Relaxed crystal structures

YBi3Se6 (R-3), relaxed in r2SCAN+rVV10:
{"group": "R-3", "cell": {"a": 12.332, "c": 14.149}, "sites": [["Bi", "18f", 0.06, 0.2654, 0.201], ["Y", "3a", 0, 0, 0], ["Y", "3b", 0, 0, 0.5], ["Se", "18f", 0.0222, 0.2059, 0.3949], ["Se", "18f", 0.0354, 0.1956, 0.8762]]}

YBi3S6 (R-3), relaxed in r2SCAN+rVV10:
{"group": "R-3", "cell": {"a": 11.862, "c": 13.493}, "sites": [["Bi", "18f", 0.0546, 0.2646, 0.2024], ["Y", "3a", 0, 0, 0], ["Y", "3b", 0, 0, 0.5], ["S", "18f", 0.025, 0.206, 0.395], ["S", "18f", 0.0331, 0.1922, 0.8741]]}

Bi3ScSe6 (R-3), relaxed in r2SCAN+rVV10:
{"group": "R-3", "cell": {"a": 12.152, "c": 13.888}, "sites": [["Bi", "18f", 0.0605, 0.2664, 0.1988], ["Sc", "3a", 0, 0, 0], ["Sc", "3b", 0, 0, 0.5], ["Se", "18f", 0.0235, 0.1981, 0.396], ["Se", "18f", 0.0349, 0.1929, 0.8847]]}

ScSb3S6 (R-3), relaxed in r2SCAN+rVV10:
{"group": "R-3", "cell": {"a": 12.111, "c": 12.158}, "sites": [["Sb", "18f", 0.068, 0.2538, 0.1967], ["Sc", "3a", 0, 0, 0], ["Sc", "3b", 0, 0, 0.5], ["S", "18f", 0.0487, 0.2006, 0.3931], ["S", "18f", 0.0359, 0.1885, 0.875]]}

ScAs3S6 (R-3), relaxed in r2SCAN+rVV10:
{"group": "R-3", "cell": {"a": 11.962, "c": 11.779}, "sites": [["As", "18f", 0.0533, 0.2218, 0.208], ["Sc", "3a", 0, 0, 0], ["Sc", "3b", 0, 0, 0.5], ["S", "18f", 0.03, 0.197, 0.3901], ["S", "18f", 0.0411, 0.1858, 0.8626]]}

YAs3S6 (R-3), relaxed in r2SCAN+rVV10:
{"group": "R-3", "cell": {"a": 12.106, "c": 12.287}, "sites": [["As", "18f", 0.0503, 0.2194, 0.2128], ["Y", "3a", 0, 0, 0], ["Y", "3b", 0, 0, 0.5], ["S", "18f", 0.0242, 0.2022, 0.3871], ["S", "18f", 0.0404, 0.1862, 0.8504]]}
